Relaxed structures from a DFT study of the aqueous cleavage of the Ge-O bond of Ge(OH)2F-OGe(OH)3 (a cluster model of GeO2) by H2O2 (keeping its O-O bond); 3 further explicit waters

They can include metastable forms and fragments. Learned potentials proposed many of the starting structures.

The reactants' complex (1 F, 2 Ge, 13 H and 11 O atoms, singlet), relaxed in B3LYP-D4 in a continuum of water:
27
pbc="F F F"
O -1.123 -0.275 2.537
Ge -0.904 -0.977 0.916
O -1.557 0.063 -0.367
O -1.633 -2.569 0.797
O 0.862 -1.146 0.777
Ge 2.131 -0.091 0.171
O 1.724 0.642 -1.382
O 2.695 1.107 1.317
F 3.508 -1.152 -0.068
O -0.664 2.599 -0.015
O 0.4 3.014 -0.89
O -0.204 -0.838 -2.571
O 0.407 2.079 2.402
O -0.986 -3.407 -1.701
H -2.056 -0.124 2.766
H -1.241 1.003 -0.284
H -1.459 -2.952 -0.109
H 1.097 0.075 -1.912
H 1.923 1.525 1.786
H -0.234 2.538 0.883
H 0.857 2.162 -1.113
H -0.492 -0.559 -3.454
H -0.149 1.304 2.648
H 0.381 2.689 3.155
H -0.851 -0.446 -1.936
H -1.741 -3.698 -2.235
H -0.69 -2.565 -2.117

The products' complex (1 F, 2 Ge, 13 H and 11 O atoms, singlet), relaxed in B3LYP-D4 in a continuum of water:
27
pbc="F F F"
O 0.335 1.467 2.451
Ge 0.776 -0.231 2.299
O -0.676 -1.288 2.193
O 1.707 -0.574 3.764
O 1.715 -0.634 0.853
Ge -0.362 1.863 -1.226
O -1.001 2.589 -2.739
O -1.3 1.901 0.32
F 0.451 3.447 -0.729
O -1.269 0.207 -1.656
O -0.83 -0.333 -2.92
O 1.235 1.006 -1.223
O 1.009 -2.91 -0.521
O -1.321 -1.886 -0.255
H -0.278 1.72 1.712
H -1.336 -1.122 2.887
H 2.006 -1.497 3.811
H -0.697 3.507 -2.817
H -1.964 1.194 0.371
H 1.523 -0.015 0.091
H -1.212 -1.637 0.718
H 1.953 1.657 -1.156
H 1.42 -2.163 -0.021
H -0.439 -2.367 -0.473
H -1.532 -0.033 -3.525
H -1.309 -0.995 -0.797
H 1.397 -2.873 -1.41

An intermediate (1 F, 2 Ge, 13 H and 11 O atoms, singlet), relaxed in B3LYP-D4 in a continuum of water:
27
pbc="F F F"
O 0.021 1.747 -1.552
Ge -0.528 1.839 0.115
O 0.878 1.6 1.222
O -1.141 3.492 0.282
O -1.784 0.686 0.527
Ge -1.869 -1.098 0.738
O -1.638 -2.095 -0.761
O -2.172 -1.656 2.417
F -3.687 -1.088 0.447
O 0.565 -0.938 2.218
O 0.056 -1.385 0.946
O -0.01 -0.809 -2.509
O 1.864 -1.308 -0.789
O 3.15 0.8 -0.105
H -0.019 0.834 -1.935
H 0.967 2.312 1.879
H -1.429 3.696 1.188
H -2.506 -2.274 -1.159
H -1.328 -1.662 2.901
H 0.758 0.016 2.037
H 2.413 1.232 0.389
H -0.684 -1.323 -1.991
H -0.099 -1.067 -3.439
H 1.143 -1.362 -0.032
H 2.421 -0.466 -0.59
H 1.303 -1.124 -1.607
H 3.357 1.401 -0.838

An intermediate (1 F, 2 Ge, 13 H and 11 O atoms, singlet), relaxed in B3LYP-D4 in a continuum of water:
27
pbc="F F F"
O 0.391 1.114 -2.581
Ge 0.198 -0.459 -1.811
O -1.462 -1.055 -1.799
O 1.272 -1.568 -2.655
O 0.758 -0.247 -0.086
Ge 0.68 -1.609 1.318
O 0.664 -2.777 -0.04
O -0.816 -0.803 1.91
F 0.609 -2.898 2.617
O 3.087 -0.176 1.355
O 2.267 -1.1 2.088
O -1.224 2.628 -0.904
O -2.517 0.469 0.195
O 0.944 2.17 0.648
H -0.193 1.775 -2.133
H -1.997 -0.547 -1.135
H 1.373 -2.377 -2.119
H 0.539 -3.689 0.269
H -1.172 -1.259 2.69
H 2.79 0.69 1.691
H -1.764 3.419 -1.052
H -3.434 0.434 0.506
H 1.736 2.591 0.279
H -1.965 0.047 0.901
H -1.819 1.946 -0.506
H 0.183 2.542 0.135
H 0.871 0.739 0.221
